Relaxed surfaces of MgWMo2N6 (R3m)

Miller indices refer to the conventional cell with roughly a = 2.9 Å, c = 39.0 Å. A slab's termination, or an adsorbate's site, needn't be the most stable one. Unless it was free, the lattice is the bulk crystal's, which may come from another functional.

A (0001) slab (1 Mg, 2 Mo, 6 N and 1 W atoms), relaxed in r2SCAN with the first 4 atoms held:
10
Lattice="2.9104 0 0 -1.4552 2.5205 0 0 0 26.3581" pbc="T T F"
N 0 0 11.238
W 0 1.68 12.485
N 0 0 13.775
Mg 1.455 0.84 15.122
N 0 0 7.516
Mo 1.455 0.84 8.561
N 0 0 9.851
N 0 1.68 16.448
Mo 0 0 17.799
N 0 1.68 18.871

A (11-20) slab (8 Mg, 16 Mo, 48 N and 8 W atoms), relaxed in r2SCAN:
80
Lattice="5.0409 0 0 1.6803 13.0091 0 0 0 24.9264" pbc="T T F"
N 1.685 7.846 7.347
N 4.99 1.223 7.397
N 5.074 2.529 7.361
N 5.048 5.178 7.356
Mg 3.358 6.491 7.377
N 1.677 10.429 7.411
N 1.617 11.728 7.403
W 1.39 3.916 7.511
Mo 5.296 9.051 7.48
Mo 5.129 13.005 7.494
N 2.516 1.255 8.845
W 4.092 3.87 8.774
N 2.488 5.171 8.826
Mg 5.88 6.511 8.794
N 4.231 7.813 8.822
Mo 2.621 9.108 8.785
N 4.256 10.348 8.843
N 4.226 11.725 8.843
Mo 2.581 12.992 8.798
N 2.469 2.631 8.857
N 5.046 1.23 10.258
N 4.985 2.626 10.258
W 1.644 3.879 10.294
N 4.987 5.145 10.266
Mg 3.357 6.505 10.296
N 1.713 7.832 10.273
Mo 5.069 9.096 10.291
N 1.726 10.353 10.263
N 1.711 11.749 10.261
Mo 5.046 13 10.282
N 2.512 1.224 11.742
N 2.494 2.616 11.74
W 4.161 3.863 11.73
N 2.489 5.152 11.747
Mg 5.876 6.502 11.722
N 4.22 7.831 11.745
Mo 2.548 9.111 11.73
N 4.22 10.362 11.741
N 4.208 11.754 11.742
Mo 2.524 13 11.729
N 5.033 1.224 13.184
N 5.015 2.616 13.186
W 1.64 3.863 13.196
N 5.01 5.152 13.18
Mg 3.355 6.502 13.204
N 1.699 7.831 13.181
Mo 5.069 9.111 13.196
N 1.699 10.362 13.185
N 1.688 11.754 13.184
Mo 5.045 13 13.197
W 4.164 3.879 14.632
Mg 5.877 6.505 14.631
Mo 2.548 9.096 14.636
Mo 2.525 13 14.644
N 2.526 1.23 14.668
N 2.465 2.626 14.668
N 2.466 5.145 14.661
N 4.233 7.832 14.653
N 4.247 10.353 14.664
N 4.232 11.749 14.665
N 5.036 1.255 16.082
N 4.99 2.631 16.069
N 5.009 5.171 16.1
Mg 3.36 6.511 16.132
N 1.71 7.813 16.104
Mo 5.142 9.108 16.141
N 1.735 10.348 16.083
N 1.706 11.725 16.084
Mo 5.101 12.992 16.128
W 1.571 3.87 16.153
W 3.911 3.916 17.416
Mo 2.776 9.051 17.446
Mo 2.609 13.005 17.432
N 2.47 1.223 17.53
Mg 5.878 6.491 17.549
N 4.198 10.429 17.515
N 4.138 11.728 17.524
N 2.554 2.529 17.565
N 2.527 5.178 17.57
N 4.205 7.846 17.58

A (0001) slab (1 Mg, 2 Mo, 6 N and 1 W atoms), relaxed in r2SCAN with the first 4 atoms held:
10
Lattice="2.9104 0 0 -1.4552 2.5205 0 0 0 26.3591" pbc="T T F"
Mg 1.455 0.84 11.255
N 0 1.68 12.589
Mo 0 0 13.871
N 0 1.68 15.121
N 0 0 7.482
W 0 1.68 8.559
N 0 0 9.916
N 0 1.68 16.503
Mo 0 0 17.801
N 0 1.68 18.845

A (01-12) slab (5 Mg, 10 Mo, 30 N and 5 W atoms), relaxed in r2SCAN with the first 17 atoms held:
50
Lattice="2.9104 0 0 0 13.1172 0 0 0 27.3987" pbc="T T F"
N 0 1.946 11.537
N 0 4.463 11.862
Mo 0 8.394 12.369
W 1.455 3.075 12.53
Mo 0 12.246 12.867
N 1.455 7.015 13.038
N 1.455 9.525 13.363
N 1.455 10.905 13.541
Mg 0 5.584 13.701
N 1.455 0.245 13.858
N 1.455 1.623 14.036
N 1.455 4.14 14.361
Mo 1.455 8.071 14.869
W 0 2.752 15.029
Mo 1.455 11.923 15.367
N 0 6.692 15.538
N 0 9.203 15.862
Mo 0 9.026 7.47
N 1.455 7.664 8.012
Mo 0 12.892 7.956
N 1.455 10.176 8.401
N 1.455 11.54 8.571
Mg 0 6.179 8.667
N 1.455 0.93 8.91
N 1.455 2.276 9.095
N 1.455 4.805 9.363
Mo 1.455 8.695 9.883
W 0 3.423 9.991
Mo 1.455 12.564 10.391
N 0 7.349 10.542
N 0 9.843 10.875
N 0 11.218 11.054
Mg 1.455 5.898 11.183
N 0 0.569 11.367
N 0 10.579 16.034
Mg 1.455 5.27 16.224
N 0 13.04 16.358
N 0 1.3 16.542
N 0 3.82 16.861
Mo 0 7.709 17.384
W 1.455 2.451 17.515
Mo 0 11.607 17.872
N 1.455 6.352 18.061
N 1.455 8.949 18.177
N 1.455 10.21 18.339
Mg 0 5.003 18.758
N 1.455 12.714 18.815
N 1.455 0.859 19.206
N 1.455 3.514 19.405
W 0 2.135 19.903

A (01-15) slab (5 Mg, 10 Mo, 30 N and 5 W atoms), relaxed in r2SCAN with the first 17 atoms held:
50
Lattice="2.9104 0 0 1.4552 13.6706 0 0 0 26.7063" pbc="T T F"
W 1.455 1.867 11.352
N 2.91 10.154 11.379
N 2.91 12.511 12.141
Mo 2.91 7.125 12.167
N 1.455 0.164 12.568
N 1.455 5.647 12.573
Mg 2.91 4.119 12.962
N 1.455 2.578 13.347
N 1.455 8.056 13.35
Mo 2.91 10.821 13.36
W 2.91 1.092 13.75
N 1.455 9.379 13.778
N 1.455 11.737 14.539
Mo 1.455 6.35 14.566
N 2.91 4.872 14.971
N 1.455 13.06 14.966
Mg 1.455 3.344 15.361
Mo 2.91 8.652 7.462
N 1.455 7.196 7.756
Mg 2.91 5.499 8.05
N 1.455 1.111 8.132
N 1.455 3.935 8.414
N 1.455 9.705 8.525
Mo 2.91 12.661 8.596
W 2.91 2.442 8.869
N 1.455 11.071 8.874
Mo 1.455 7.894 9.754
N 1.455 13.316 9.848
N 2.91 6.421 10.151
N 2.91 0.933 10.284
Mg 1.455 4.831 10.462
N 2.91 3.315 10.875
N 2.91 8.825 10.951
Mo 1.455 11.602 10.953
Mo 1.455 10.013 15.694
N 2.91 1.782 15.794
N 2.91 7.276 15.758
W 1.455 0.311 16.154
N 2.91 8.604 16.162
N 2.91 10.944 16.753
Mo 2.91 5.558 17.022
N 2.91 12.229 17.185
N 1.455 4.086 17.444
Mg 2.91 2.514 17.863
N 1.455 6.757 18.015
Mo 2.91 9.507 18.15
N 1.455 0.761 18.285
N 1.455 7.959 18.403
W 1.455 12.905 18.432
N 1.455 10.83 18.917
